Relaxed structures from a DFT study of CF2 adsorbed on bare cubic TaN(100), distorted

They can include metastable forms and reference structures, such as a clean host or a free molecule. Learned potentials proposed many of the starting structures, and made any amorphous part.

A slab (1 C, 2 F, 48 N and 48 Ta atoms), relaxed in r2SCAN+rVV10 with the first 32 atoms held:
99
Lattice="12.4087 0 0 0 12.4087 0 0 0 22" pbc="T T F"
N 0 0 5
N 3.102 0 5
N 6.204 0 5
N 9.306 0 5
Ta 1.551 1.551 5
Ta 4.653 1.551 5
Ta 7.755 1.551 5
Ta 10.858 1.551 5
N 0 3.102 5
N 3.102 3.102 5
N 6.204 3.102 5
N 9.306 3.102 5
Ta 1.551 4.653 5
Ta 4.653 4.653 5
Ta 7.755 4.653 5
Ta 10.858 4.653 5
N 0 6.204 5
N 3.102 6.204 5
N 6.204 6.204 5
N 9.306 6.204 5
Ta 1.551 7.755 5
Ta 4.653 7.755 5
Ta 7.755 7.755 5
Ta 10.858 7.755 5
N 0 9.306 5
N 3.102 9.306 5
N 6.204 9.306 5
N 9.306 9.306 5
Ta 1.551 10.858 5
Ta 4.653 10.858 5
Ta 7.755 10.858 5
Ta 10.858 10.858 5
Ta 2.939 -0.001 7.115
N 4.617 1.392 7.146
N 10.795 1.358 7.107
N 1.562 1.729 7.15
N 7.803 1.741 7.106
Ta 3.224 3.139 7.136
Ta 9.512 3.119 7.146
N 1.534 4.503 7.073
N 7.799 4.473 7.107
N 4.677 4.823 7.121
N 10.878 4.859 7.103
Ta 2.963 6.2 7.109
Ta 9.125 6.204 7.149
N 10.878 7.549 7.103
N 4.672 7.586 7.12
N 1.538 7.903 7.073
N 7.8 7.936 7.107
Ta 3.226 9.274 7.135
Ta 9.513 9.289 7.146
N 7.802 10.668 7.106
N 4.619 11.019 7.146
N 10.796 11.049 7.107
Ta 0.086 -0.001 7.22
Ta 6.33 0.001 7.184
Ta 9.075 0 7.161
Ta 6.117 3.099 7.229
Ta 12.272 3.113 7.225
Ta 6.371 6.205 7.185
Ta 6.116 9.31 7.228
Ta 12.273 9.294 7.225
N 1.561 10.679 7.15
Ta 0.191 6.204 7.353
Ta 10.965 1.488 9.216
Ta 7.635 1.638 9.225
Ta 4.775 1.663 9.242
Ta 4.772 4.547 9.226
Ta 7.633 4.571 9.218
Ta 10.896 4.579 9.201
Ta 7.633 7.838 9.218
Ta 10.898 7.83 9.201
Ta 4.773 7.862 9.226
Ta 4.775 10.745 9.242
Ta 7.635 10.771 9.225
Ta 10.966 10.921 9.216
N 3.084 0 9.345
N 9.274 0 9.348
Ta 1.421 1.443 9.25
N 3.226 6.205 9.258
N 9.246 6.205 9.33
Ta 1.421 10.965 9.251
N 3.118 3.112 9.378
N 9.328 3.071 9.419
N 3.118 9.296 9.377
N 9.328 9.337 9.419
N 6.17 0 9.537
Ta 1.49 4.84 9.487
N 6.204 6.204 9.519
Ta 1.49 7.569 9.487
N 0.054 3.123 9.573
N 12.174 6.204 9.564
N 0.055 9.285 9.575
N 12.365 0 9.887
N 6.216 3.099 9.918
N 6.216 9.309 9.919
C 1.625 6.204 11.268
F 2.789 6.205 12.036
F 0.607 6.204 12.21

A slab (1 C, 2 F, 48 N and 48 Ta atoms), relaxed in r2SCAN+rVV10 with the first 32 atoms held:
99
Lattice="12.4087 0 0 0 12.4087 0 0 0 22" pbc="T T F"
N 0 0 5
N 3.102 0 5
N 6.204 0 5
N 9.306 0 5
Ta 1.551 1.551 5
Ta 4.653 1.551 5
Ta 7.755 1.551 5
Ta 10.858 1.551 5
N 0 3.102 5
N 3.102 3.102 5
N 6.204 3.102 5
N 9.306 3.102 5
Ta 1.551 4.653 5
Ta 4.653 4.653 5
Ta 7.755 4.653 5
Ta 10.858 4.653 5
N 0 6.204 5
N 3.102 6.204 5
N 6.204 6.204 5
N 9.306 6.204 5
Ta 1.551 7.755 5
Ta 4.653 7.755 5
Ta 7.755 7.755 5
Ta 10.858 7.755 5
N 0 9.306 5
N 3.102 9.306 5
N 6.204 9.306 5
N 9.306 9.306 5
Ta 1.551 10.858 5
Ta 4.653 10.858 5
Ta 7.755 10.858 5
Ta 10.858 10.858 5
Ta 9.175 0.017 7.106
N 4.636 1.374 7.101
N 1.587 1.72 7.099
N 7.763 1.744 7.139
Ta 3.335 3.102 7.142
Ta 9.456 3.093 7.099
N 1.609 4.435 7.105
N 7.784 4.623 7.127
N 4.607 4.829 7.121
N 10.85 4.829 7.128
Ta 2.888 6.201 7.132
Ta 9.244 6.349 7.119
N 4.612 7.589 7.125
N 10.987 7.612 7.127
N 7.621 7.84 7.132
N 1.593 7.946 7.107
Ta 9.367 9.152 7.131
Ta 3.325 9.323 7.145
N 1.6 10.679 7.094
N 7.786 10.681 7.124
N 10.806 10.941 7.135
N 4.619 11.072 7.094
Ta 6.311 0.01 7.227
N 10.864 1.37 7.154
Ta 12.324 3.093 7.227
Ta 6.066 3.159 7.185
Ta 0.185 6.186 7.176
Ta 6.025 9.297 7.176
Ta 0.154 12.388 7.196
Ta 2.897 12.403 7.162
Ta 12.35 9.312 7.266
Ta 6.236 6.203 7.442
Ta 4.789 1.444 9.213
Ta 7.642 1.428 9.238
Ta 1.455 1.625 9.215
Ta 10.999 1.663 9.242
Ta 11.018 4.535 9.223
Ta 1.444 4.568 9.207
Ta 1.439 7.829 9.217
Ta 10.994 7.87 9.238
Ta 10.983 10.748 9.233
Ta 1.445 10.782 9.221
Ta 4.782 10.976 9.209
Ta 7.637 10.983 9.226
N 9.307 0.005 9.347
N 3.145 3.093 9.343
N 9.368 3.058 9.31
N 2.978 6.2 9.276
N 9.413 6.203 9.31
N 3.137 9.316 9.346
N 9.339 9.374 9.328
N 3.072 0.007 9.38
Ta 4.769 4.723 9.353
Ta 4.758 7.687 9.352
N 6.229 3.086 9.471
Ta 7.784 4.751 9.453
N 12.402 6.201 9.519
Ta 7.773 7.685 9.466
N 6.212 9.332 9.47
N 12.388 12.404 9.537
N 6.201 0.003 9.934
N 0.044 3.083 9.904
N 0.035 9.321 9.897
C 6.326 6.205 10.055
N 5.148 6.203 10.744
F 8.057 4.508 11.325
F 8.048 7.905 11.341

A slab (1 C, 2 F, 48 N and 48 Ta atoms), relaxed in r2SCAN+rVV10 with the first 32 atoms held:
99
Lattice="12.4087 0 0 0 12.4087 0 0 0 22" pbc="T T F"
N 0 0 5
N 3.102 0 5
N 6.204 0 5
N 9.306 0 5
Ta 1.551 1.551 5
Ta 4.653 1.551 5
Ta 7.755 1.551 5
Ta 10.858 1.551 5
N 0 3.102 5
N 3.102 3.102 5
N 6.204 3.102 5
N 9.306 3.102 5
Ta 1.551 4.653 5
Ta 4.653 4.653 5
Ta 7.755 4.653 5
Ta 10.858 4.653 5
N 0 6.204 5
N 3.102 6.204 5
N 6.204 6.204 5
N 9.306 6.204 5
Ta 1.551 7.755 5
Ta 4.653 7.755 5
Ta 7.755 7.755 5
Ta 10.858 7.755 5
N 0 9.306 5
N 3.102 9.306 5
N 6.204 9.306 5
N 9.306 9.306 5
Ta 1.551 10.858 5
Ta 4.653 10.858 5
Ta 7.755 10.858 5
Ta 10.858 10.858 5
Ta 0.161 0.002 7.1
N 4.7 1.383 7.104
N 10.855 1.389 7.091
N 1.557 1.707 7.142
N 7.729 1.765 7.1
Ta 6.011 3.142 7.132
Ta 12.265 3.103 7.128
N 1.544 4.477 7.145
N 7.754 4.481 7.135
N 10.881 4.841 7.134
N 4.678 4.855 7.102
Ta 0.177 6.207 7.102
Ta 6.413 6.204 7.129
N 4.692 7.574 7.116
N 10.888 7.604 7.109
N 1.532 7.948 7.15
N 7.745 7.951 7.104
Ta 6.01 9.301 7.136
Ta 12.267 9.347 7.125
N 1.571 10.715 7.126
N 7.741 10.67 7.133
N 4.688 11.046 7.093
N 10.845 11.053 7.114
Ta 6.419 12.407 7.119
Ta 9.146 0.006 7.209
Ta 3.24 3.084 7.227
Ta 3.012 6.214 7.234
Ta 9.164 6.207 7.226
Ta 3.244 9.325 7.223
Ta 3.01 0.009 7.327
Ta 9.418 3.135 7.263
Ta 9.417 9.333 7.266
Ta 4.611 1.523 9.224
Ta 7.841 1.494 9.191
Ta 10.792 1.611 9.177
Ta 10.755 4.577 9.223
Ta 4.552 4.698 9.209
Ta 1.675 4.787 9.243
Ta 1.684 7.657 9.243
Ta 4.542 7.718 9.219
Ta 7.852 7.681 9.201
Ta 10.806 7.823 9.196
Ta 10.737 10.788 9.205
Ta 4.613 10.905 9.219
N 6.248 0.014 9.33
N 12.299 0.004 9.267
N 6.202 3.124 9.32
N 6.203 9.267 9.315
Ta 1.64 1.492 9.358
N 0.004 3.097 9.369
Ta 7.842 4.644 9.415
N 0.017 6.216 9.361
N 6.203 6.22 9.354
N 0.006 9.329 9.366
Ta 7.83 10.83 9.407
Ta 1.625 10.954 9.35
N 9.371 0.011 9.556
N 3.057 3.12 9.581
N 9.279 3.05 9.647
N 9.416 6.219 9.585
N 3.058 9.317 9.574
N 9.28 9.234 9.653
N 3.152 6.213 9.856
C 3.322 0.013 10.077
N 2.094 0.012 10.7
F 7.673 4.71 11.317
F 7.647 10.887 11.308

A slab (1 C, 2 F, 48 N and 48 Ta atoms), relaxed in r2SCAN+rVV10 with the first 32 atoms held:
99
Lattice="12.4087 0 0 0 12.4087 0 0 0 22" pbc="T T F"
N 0 0 5
N 3.102 0 5
N 6.204 0 5
N 9.306 0 5
Ta 1.551 1.551 5
Ta 4.653 1.551 5
Ta 7.755 1.551 5
Ta 10.858 1.551 5
N 0 3.102 5
N 3.102 3.102 5
N 6.204 3.102 5
N 9.306 3.102 5
Ta 1.551 4.653 5
Ta 4.653 4.653 5
Ta 7.755 4.653 5
Ta 10.858 4.653 5
N 0 6.204 5
N 3.102 6.204 5
N 6.204 6.204 5
N 9.306 6.204 5
Ta 1.551 7.755 5
Ta 4.653 7.755 5
Ta 7.755 7.755 5
Ta 10.858 7.755 5
N 0 9.306 5
N 3.102 9.306 5
N 6.204 9.306 5
N 9.306 9.306 5
Ta 1.551 10.858 5
Ta 4.653 10.858 5
Ta 7.755 10.858 5
Ta 10.858 10.858 5
Ta 9.09 0.02 7.148
N 10.807 1.34 7.114
N 4.599 1.478 7.123
N 7.776 1.745 7.095
Ta 9.499 3.08 7.14
Ta 3.171 3.252 7.142
N 1.417 4.533 7.099
N 7.78 4.471 7.145
N 4.788 4.809 7.108
N 10.842 4.83 7.087
Ta 3.033 6.07 7.136
Ta 9.103 6.197 7.131
N 4.642 7.588 7.11
N 10.841 7.559 7.103
N 1.595 7.826 7.112
N 7.826 7.97 7.093
Ta 3.252 9.324 7.11
Ta 9.553 9.296 7.144
N 1.562 10.676 7.149
N 7.798 10.7 7.105
N 10.826 11.037 7.104
Ta 2.952 12.406 7.1
Ta 0.09 0.001 7.233
Ta 6.338 0.033 7.204
N 1.583 1.74 7.154
Ta 12.233 3.092 7.212
Ta 6.411 6.223 7.152
Ta 6.127 9.331 7.218
Ta 12.272 9.258 7.2
N 4.647 11.052 7.15
Ta 6.146 3.121 7.319
Ta 0.071 6.233 7.398
Ta 1.414 1.428 9.25
Ta 10.977 1.463 9.227
Ta 4.719 1.643 9.225
Ta 7.649 1.581 9.219
Ta 4.766 4.576 9.22
Ta 10.904 4.672 9.216
Ta 4.792 7.873 9.207
Ta 7.622 7.886 9.204
Ta 4.768 10.741 9.246
Ta 7.617 10.786 9.224
Ta 10.975 10.929 9.217
Ta 1.43 10.997 9.243
N 9.326 3.05 9.344
Ta 1.513 4.707 9.333
N 3.261 6.232 9.283
N 9.249 6.228 9.287
N 3.116 9.296 9.346
N 9.28 9.387 9.309
N 3.097 0.004 9.356
N 3.08 3.093 9.388
Ta 7.676 4.582 9.422
Ta 1.478 7.668 9.362
Ta 10.864 7.684 9.427
N 9.272 12.397 9.364
N 6.205 6.22 9.454
N 0.084 9.324 9.5
N 6.136 0.009 9.551
N 0.041 3.08 9.55
N 6.181 3.041 9.776
N 6.211 9.329 9.942
N 12.378 12.403 9.923
C 12.256 6.143 10.004
N 1.047 6.165 10.687
F 7.87 4.671 11.316
F 10.638 7.952 11.311

A slab (1 C, 2 F, 48 N and 48 Ta atoms), relaxed in rev-vdW-DF2 with the first 32 atoms held:
99
Lattice="12.4534 0 0 0 12.4534 0 0 0 22.0792" pbc="T T F"
N 0 0 5.018
N 3.113 0 5.018
N 6.226 0 5.018
N 9.339 0 5.018
Ta 1.557 1.557 5.018
Ta 4.67 1.557 5.018
Ta 7.783 1.557 5.018
Ta 10.897 1.557 5.018
N 0 3.113 5.018
N 3.113 3.113 5.018
N 6.226 3.113 5.018
N 9.339 3.113 5.018
Ta 1.557 4.67 5.018
Ta 4.67 4.67 5.018
Ta 7.783 4.67 5.018
Ta 10.897 4.67 5.018
N 0 6.226 5.018
N 3.113 6.226 5.018
N 6.226 6.226 5.018
N 9.339 6.226 5.018
Ta 1.557 7.783 5.018
Ta 4.67 7.783 5.018
Ta 7.783 7.783 5.018
Ta 10.897 7.783 5.018
N 0 9.339 5.018
N 3.113 9.339 5.018
N 6.226 9.339 5.018
N 9.339 9.339 5.018
Ta 1.557 10.897 5.018
Ta 4.67 10.897 5.018
Ta 7.783 10.897 5.018
Ta 10.897 10.897 5.018
N 7.801 1.735 7.148
N 1.545 4.513 7.103
N 7.804 4.493 7.146
N 4.671 4.835 7.146
N 10.894 4.854 7.143
Ta 2.956 6.227 7.147
N 4.671 7.618 7.146
N 10.895 7.599 7.143
N 1.545 7.94 7.104
N 7.804 7.96 7.146
N 7.801 10.718 7.148
Ta 2.961 0 7.16
Ta 6.342 0 7.225
Ta 9.141 0 7.181
N 4.645 1.394 7.172
N 10.86 1.37 7.156
N 1.559 1.725 7.171
Ta 3.233 3.131 7.182
Ta 9.51 3.112 7.176
Ta 6.365 6.227 7.222
Ta 9.167 6.227 7.17
Ta 3.233 9.322 7.182
Ta 9.51 9.341 7.175
N 1.559 10.728 7.171
N 4.645 11.058 7.172
N 10.86 11.083 7.156
Ta 0.098 0 7.254
Ta 6.118 3.11 7.256
Ta 12.329 3.124 7.26
Ta 0.171 6.227 7.312
Ta 6.118 9.343 7.256
Ta 12.329 9.329 7.26
Ta 10.921 4.596 9.249
Ta 10.921 7.857 9.249
Ta 1.46 1.484 9.281
Ta 10.974 1.544 9.265
Ta 4.764 1.632 9.28
Ta 7.695 1.598 9.265
Ta 4.759 4.582 9.259
Ta 7.686 4.623 9.257
N 3.223 6.227 9.303
Ta 7.687 7.83 9.257
Ta 4.759 7.871 9.258
Ta 4.764 10.821 9.28
Ta 7.695 10.854 9.265
Ta 10.974 10.909 9.264
Ta 1.46 10.969 9.281
N 3.111 0 9.41
N 9.306 0 9.418
N 3.114 3.122 9.438
N 9.276 6.227 9.395
N 3.114 9.331 9.438
N 9.35 3.087 9.477
Ta 1.492 4.833 9.496
N 12.242 6.227 9.53
Ta 1.492 7.621 9.496
N 9.35 9.366 9.477
N 6.203 0 9.601
N 0.046 3.135 9.62
N 6.22 6.227 9.569
N 0.045 9.318 9.62
N 12.404 0 9.754
N 6.246 3.105 9.814
N 6.246 9.348 9.814
C 1.601 6.227 11.287
F 2.758 6.228 12.079
F 0.559 6.227 12.217

A slab (1 C, 2 F, 48 N and 48 Ta atoms), relaxed in vdW-DF2 with the first 32 atoms held:
99
Lattice="12.7711 0 0 0 12.7711 0 0 0 22.6424" pbc="T T F"
N 0 0 5.146
N 3.193 0 5.146
N 6.385 0 5.146
N 9.578 0 5.146
Ta 1.596 1.596 5.146
Ta 4.789 1.596 5.146
Ta 7.981 1.596 5.146
Ta 11.175 1.596 5.146
N 0 3.193 5.146
N 3.193 3.193 5.146
N 6.385 3.193 5.146
N 9.578 3.193 5.146
Ta 1.596 4.789 5.146
Ta 4.789 4.789 5.146
Ta 7.981 4.789 5.146
Ta 11.175 4.789 5.146
N 0 6.385 5.146
N 3.193 6.385 5.146
N 6.385 6.385 5.146
N 9.578 6.385 5.146
Ta 1.596 7.981 5.146
Ta 4.789 7.981 5.146
Ta 7.981 7.981 5.146
Ta 11.175 7.981 5.146
N 0 9.578 5.146
N 3.193 9.578 5.146
N 6.385 9.578 5.146
N 9.578 9.578 5.146
Ta 1.596 11.175 5.146
Ta 4.789 11.175 5.146
Ta 7.981 11.175 5.146
Ta 11.175 11.175 5.146
N 1.457 4.676 7.211
N 1.637 8.037 7.229
N 11.11 1.386 7.315
N 8.073 1.795 7.332
N 8.057 4.632 7.345
N 4.786 7.82 7.334
N 11.231 7.764 7.346
N 8.069 8.194 7.334
Ta 3.337 9.597 7.326
N 8.055 11.003 7.332
N 11.118 11.355 7.33
Ta 3.037 12.751 7.325
Ta 6.535 0.038 7.401
Ta 9.336 0.013 7.37
N 4.72 1.542 7.369
N 1.637 1.784 7.375
Ta 9.825 3.214 7.359
Ta 12.602 3.186 7.428
Ta 3.232 3.389 7.365
N 4.942 4.922 7.377
N 11.22 5.012 7.355
Ta 3.134 6.219 7.368
Ta 6.601 6.416 7.382
Ta 9.406 6.402 7.378
Ta 9.839 9.547 7.359
Ta 12.643 9.551 7.435
N 1.618 10.973 7.41
N 4.782 11.375 7.396
Ta 6.365 3.194 7.518
Ta 6.332 9.599 7.472
Ta 0.082 12.758 7.466
Ta 0.191 6.394 7.68
Ta 11.305 1.496 9.52
Ta 4.927 1.77 9.547
Ta 7.857 4.693 9.548
Ta 11.259 4.705 9.527
Ta 4.952 8.118 9.525
Ta 7.849 8.104 9.527
Ta 11.268 8.069 9.533
Ta 7.846 11.068 9.537
Ta 11.311 11.281 9.526
N 3.13 0.009 9.592
Ta 1.436 1.461 9.556
Ta 7.835 1.724 9.554
Ta 4.961 4.684 9.565
N 3.357 6.432 9.551
N 9.535 6.396 9.554
N 3.265 9.544 9.63
N 9.614 9.609 9.643
Ta 4.948 11.029 9.559
Ta 1.441 11.314 9.575
N 9.577 12.766 9.577
N 3.242 3.231 9.654
N 9.612 3.172 9.655
N 6.346 0.02 9.779
N 0.066 3.22 9.843
Ta 1.581 4.993 9.847
N 6.424 6.396 9.776
N 12.529 6.38 9.938
Ta 1.571 7.756 9.886
N 0.085 9.547 9.859
N 12.736 0.006 10.271
N 6.412 3.2 10.297
N 6.411 9.587 10.281
C 1.71 6.367 11.673
F 2.914 6.375 12.442
F 0.683 6.316 12.645

A slab (1 C, 2 F, 48 N and 48 Ta atoms), relaxed in rev-vdW-DF2 with the first 32 atoms held:
99
Lattice="12.4534 0 0 0 12.4534 0 0 0 22.0792" pbc="T T F"
N 0 0 5.018
N 3.113 0 5.018
N 6.226 0 5.018
N 9.339 0 5.018
Ta 1.557 1.557 5.018
Ta 4.67 1.557 5.018
Ta 7.783 1.557 5.018
Ta 10.897 1.557 5.018
N 0 3.113 5.018
N 3.113 3.113 5.018
N 6.226 3.113 5.018
N 9.339 3.113 5.018
Ta 1.557 4.67 5.018
Ta 4.67 4.67 5.018
Ta 7.783 4.67 5.018
Ta 10.897 4.67 5.018
N 0 6.226 5.018
N 3.113 6.226 5.018
N 6.226 6.226 5.018
N 9.339 6.226 5.018
Ta 1.557 7.783 5.018
Ta 4.67 7.783 5.018
Ta 7.783 7.783 5.018
Ta 10.897 7.783 5.018
N 0 9.339 5.018
N 3.113 9.339 5.018
N 6.226 9.339 5.018
N 9.339 9.339 5.018
Ta 1.557 10.897 5.018
Ta 4.67 10.897 5.018
Ta 7.783 10.897 5.018
Ta 10.897 10.897 5.018
Ta 0.153 0.003 7.146
N 4.705 1.397 7.139
N 10.893 1.4 7.128
N 7.758 1.754 7.138
N 4.671 4.863 7.143
N 10.911 7.63 7.143
N 7.774 7.96 7.144
N 4.693 11.071 7.128
N 10.886 11.078 7.143
Ta 9.19 0.001 7.234
N 1.558 1.715 7.16
Ta 12.315 3.117 7.163
Ta 6.055 3.157 7.16
N 1.55 4.503 7.171
N 7.782 4.507 7.162
N 10.905 4.846 7.161
Ta 0.15 6.227 7.152
Ta 6.403 6.22 7.167
N 4.686 7.607 7.157
N 1.536 7.963 7.172
Ta 6.055 9.327 7.162
Ta 12.313 9.365 7.161
N 1.566 10.749 7.151
N 7.771 10.716 7.155
Ta 6.421 12.447 7.155
Ta 3.011 0.007 7.325
Ta 3.237 3.094 7.258
Ta 9.444 3.142 7.274
Ta 3.003 6.235 7.265
Ta 9.198 6.223 7.251
Ta 3.238 9.356 7.256
Ta 9.445 9.359 7.275
Ta 7.857 1.533 9.239
Ta 10.829 1.608 9.228
Ta 10.846 7.836 9.245
Ta 10.791 10.834 9.246
N 12.333 0 9.327
Ta 4.647 1.537 9.262
Ta 10.812 4.606 9.266
Ta 4.587 4.678 9.252
Ta 1.653 4.775 9.281
Ta 1.657 7.702 9.279
Ta 7.871 7.735 9.251
Ta 4.575 7.78 9.265
Ta 4.645 10.923 9.255
N 6.267 0.015 9.374
Ta 1.619 1.503 9.382
N 0.006 3.106 9.416
N 6.223 3.132 9.386
N 0.004 6.231 9.425
N 6.223 6.244 9.399
N 6.221 9.297 9.382
N 0.005 9.358 9.414
Ta 7.835 10.872 9.444
Ta 1.607 10.975 9.377
Ta 7.853 4.667 9.455
N 9.383 0.009 9.568
N 3.075 3.119 9.618
N 9.424 6.239 9.6
N 3.072 9.353 9.616
N 9.325 3.079 9.662
N 9.324 9.285 9.663
N 3.164 6.232 9.772
C 3.338 0.01 10.068
N 2.115 0.008 10.709
F 7.705 4.722 11.371
F 7.682 10.921 11.359

A slab (1 C, 2 F, 48 N and 48 Ta atoms), relaxed in vdW-DF2 with the first 32 atoms held:
99
Lattice="12.7711 0 0 0 12.7711 0 0 0 22.6424" pbc="T T F"
N 0 0 5.146
N 3.193 0 5.146
N 6.385 0 5.146
N 9.578 0 5.146
Ta 1.596 1.596 5.146
Ta 4.789 1.596 5.146
Ta 7.981 1.596 5.146
Ta 11.175 1.596 5.146
N 0 3.193 5.146
N 3.193 3.193 5.146
N 6.385 3.193 5.146
N 9.578 3.193 5.146
Ta 1.596 4.789 5.146
Ta 4.789 4.789 5.146
Ta 7.981 4.789 5.146
Ta 11.175 4.789 5.146
N 0 6.385 5.146
N 3.193 6.385 5.146
N 6.385 6.385 5.146
N 9.578 6.385 5.146
Ta 1.596 7.981 5.146
Ta 4.789 7.981 5.146
Ta 7.981 7.981 5.146
Ta 11.175 7.981 5.146
N 0 9.578 5.146
N 3.193 9.578 5.146
N 6.385 9.578 5.146
N 9.578 9.578 5.146
Ta 1.596 11.175 5.146
Ta 4.789 11.175 5.146
Ta 7.981 11.175 5.146
Ta 11.175 11.175 5.146
N 4.811 1.383 7.338
N 11.21 1.509 7.304
N 1.554 1.651 7.316
N 7.897 1.794 7.34
Ta 12.699 3.32 7.328
N 7.945 4.622 7.343
N 4.82 4.949 7.329
Ta 0.064 6.253 7.326
N 4.841 7.77 7.326
N 11.232 7.917 7.328
N 7.911 8.171 7.328
Ta 12.72 9.754 7.343
N 1.731 11.061 7.3
N 4.797 11.344 7.333
N 11.025 11.298 7.346
Ta 9.362 0.035 7.354
Ta 3.362 3.14 7.436
Ta 6.138 3.18 7.356
N 1.678 4.629 7.403
N 11.077 4.936 7.366
Ta 6.63 6.384 7.366
Ta 9.387 6.418 7.385
N 1.539 8.084 7.36
Ta 3.375 9.549 7.418
Ta 6.146 9.555 7.359
N 7.943 11.007 7.358
Ta 0.036 12.592 7.351
Ta 6.606 12.766 7.356
Ta 9.593 3.225 7.524
Ta 3.142 6.372 7.513
Ta 9.586 9.598 7.539
Ta 3.112 -0.001 7.631
N 12.63 0.017 9.525
Ta 11.041 1.711 9.502
Ta 4.624 4.877 9.546
N 6.364 6.37 9.548
Ta 1.74 7.831 9.544
Ta 4.636 7.857 9.546
Ta 11.063 8.125 9.525
N 6.413 12.765 9.542
Ta 4.72 1.488 9.562
Ta 8.143 1.779 9.558
N 6.39 3.216 9.581
N 12.742 3.164 9.594
Ta 10.993 4.63 9.583
Ta 1.732 4.951 9.587
N 0.029 6.393 9.595
Ta 8.147 8.14 9.563
N 6.391 9.545 9.581
N 12.761 9.6 9.608
Ta 10.996 11.048 9.563
Ta 4.696 11.249 9.55
N 9.57 0.016 9.703
Ta 1.682 1.504 9.668
N 9.646 6.405 9.732
Ta 1.661 11.279 9.683
N 3.119 3.187 9.831
Ta 8.061 4.717 9.765
N 3.132 9.563 9.805
Ta 8.068 11.095 9.77
N 9.652 3.126 10.316
N 3.212 6.383 10.294
N 9.65 9.503 10.303
C 3.409 12.762 10.499
N 2.14 0.013 11.049
F 7.853 4.88 11.692
F 7.848 11.231 11.696

A slab (48 N and 48 Ta atoms), relaxed in vdW-DF2 with the first 32 atoms held:
96
Lattice="12.7711 0 0 0 12.7711 0 0 0 22.6424" pbc="T T F"
N 0 0 5.146
N 3.193 0 5.146
N 6.385 0 5.146
N 9.578 0 5.146
Ta 1.596 1.596 5.146
Ta 4.789 1.596 5.146
Ta 7.981 1.596 5.146
Ta 11.175 1.596 5.146
N 0 3.193 5.146
N 3.193 3.193 5.146
N 6.385 3.193 5.146
N 9.578 3.193 5.146
Ta 1.596 4.789 5.146
Ta 4.789 4.789 5.146
Ta 7.981 4.789 5.146
Ta 11.175 4.789 5.146
N 0 6.385 5.146
N 3.193 6.385 5.146
N 6.385 6.385 5.146
N 9.578 6.385 5.146
Ta 1.596 7.981 5.146
Ta 4.789 7.981 5.146
Ta 7.981 7.981 5.146
Ta 11.175 7.981 5.146
N 0 9.578 5.146
N 3.193 9.578 5.146
N 6.385 9.578 5.146
N 9.578 9.578 5.146
Ta 1.596 11.175 5.146
Ta 4.789 11.175 5.146
Ta 7.981 11.175 5.146
Ta 11.175 11.175 5.146
N 11.111 1.379 7.319
N 8.043 1.789 7.324
Ta 3.251 3.346 7.34
N 8.036 4.612 7.326
N 11.121 4.965 7.327
Ta 3.135 6.233 7.341
N 11.114 7.789 7.325
N 8.045 8.198 7.319
Ta 3.321 9.633 7.32
N 8.033 11.005 7.327
N 11.123 11.344 7.328
Ta 3.065 12.716 7.321
Ta 6.547 0.026 7.407
Ta 9.334 0.011 7.377
N 4.726 1.518 7.356
N 1.634 1.75 7.363
Ta 9.817 3.181 7.378
Ta 12.581 3.167 7.407
N 1.479 4.643 7.377
N 4.906 4.935 7.379
Ta 6.576 6.411 7.407
Ta 9.34 6.397 7.379
N 4.753 7.828 7.363
N 1.659 8.061 7.356
Ta 9.822 9.567 7.376
Ta 12.61 9.552 7.406
N 1.579 10.979 7.396
N 4.807 11.37 7.395
Ta 6.339 3.2 7.514
Ta 0.047 6.378 7.514
Ta 6.317 9.596 7.485
Ta 0.068 12.752 7.485
Ta 1.442 1.445 9.544
Ta 11.317 1.473 9.534
Ta 7.825 1.723 9.548
Ta 4.923 1.758 9.544
Ta 7.843 4.692 9.548
Ta 11.317 4.887 9.549
Ta 1.464 7.82 9.543
Ta 11.334 7.854 9.548
Ta 4.945 8.131 9.545
Ta 7.842 8.104 9.535
Ta 7.836 11.072 9.539
Ta 11.322 11.279 9.539
N 3.14 0.001 9.597
N 3.215 3.198 9.607
N 9.59 3.188 9.596
Ta 4.934 4.66 9.572
Ta 1.456 4.918 9.571
N 3.173 6.381 9.607
N 9.568 6.39 9.597
N 3.246 9.576 9.597
N 9.592 9.589 9.586
Ta 4.939 11.031 9.568
Ta 1.447 11.318 9.568
N 9.566 12.759 9.587
N 6.338 0.019 9.787
N 0.027 3.182 9.798
N 6.361 6.396 9.8
N 0.048 9.56 9.787
N 6.404 3.204 10.289
N 12.756 6.374 10.29
N 6.41 9.583 10.287
N 12.748 12.767 10.289
